Relaxed point defects in Ag5In2O6 (P-31m)

Each is one defect in a periodic cell, named by the atoms that it adds and removes. Nearby atoms may have rearranged, and its site needn't be the most stable one. Unless it was free, the lattice is the bulk crystal's, which may come from another functional.

One O vacancy (Ag30In12O35), relaxed in r2SCAN:
77
Lattice="-8.7309 -5.0408 0 8.7309 -5.0408 0 17.4618 0 12.5257" pbc="T T T"
Ag -6.077 -5.041 0.025
Ag -2.988 -5.041 1.443
Ag 2.839 -5.041 1.401
Ag 8.71 -5.041 1.384
O 1.728 -6.993 1.91
O 7.598 -6.926 1.925
O -0.761 -5.041 1.91
O 5.048 -5.041 1.93
O 7.598 -3.155 1.925
O 1.728 -3.089 1.91
O 4.609 -8.167 1.952
O 4.609 -1.915 1.952
In -0.093 -6.711 3.115
In 5.792 -6.699 3.116
In -0.093 -3.371 3.115
In 5.792 -3.383 3.116
In 2.882 -8.213 3.209
In 2.882 -1.868 3.209
O 12.101 -5.041 4.052
O 6.837 -8.182 4.301
O 9.781 -7 4.313
O 0.624 -5.041 4.288
O 6.521 -5.041 4.298
O 9.781 -3.081 4.313
O 6.837 -1.899 4.301
O 4.016 -6.874 4.362
O 4.016 -3.208 4.362
Ag 14.386 -5.041 4.73
Ag 8.72 -5.041 4.792
Ag 2.783 -5.041 4.924
Ag 11.554 -5.041 6.121
Ag 7.228 -7.585 6.248
Ag 17.424 -5.041 6.248
Ag 7.228 -2.496 6.248
Ag 10.14 -7.572 6.274
Ag 13.073 -7.569 6.282
Ag 5.842 -5.041 6.252
Ag 10.14 -2.509 6.274
Ag 13.073 -2.513 6.282
Ag 8.72 -5.041 7.719
Ag 14.545 -5.041 7.668
Ag 2.9 -5.041 7.815
O 10.955 -5.041 8.116
O 10.515 -8.152 8.212
O 7.607 -6.966 8.183
O 13.438 -6.945 8.197
O 5.126 -5.041 8.187
O 16.755 -5.041 8.193
O 7.607 -3.116 8.183
O 13.438 -3.137 8.197
O 10.515 -1.929 8.212
In 14.534 -8.395 9.382
In 11.628 -6.695 9.371
In 17.44 -6.718 9.387
In 11.628 -3.387 9.371
In 17.44 -3.364 9.387
In 14.534 -1.686 9.382
O 12.726 -8.141 10.572
O 9.812 -6.938 10.571
O 15.636 -6.948 10.567
O 6.474 -5.041 10.576
O 12.306 -5.041 10.564
O 18.156 -5.041 10.578
O 9.812 -3.144 10.571
O 15.636 -3.134 10.567
O 12.726 -1.941 10.572
Ag 14.486 -5.041 11.048
Ag 20.384 -5.041 10.996
Ag 8.681 -5.041 11.054
Ag 15.943 -7.563 12.509
Ag 18.845 -7.62 12.514
Ag 13.025 -7.511 12.509
Ag 17.403 -5.041 12.494
Ag 23.191 -5.041 12.499
Ag 13.025 -2.571 12.509
Ag 15.943 -2.518 12.509
Ag 18.845 -2.461 12.514
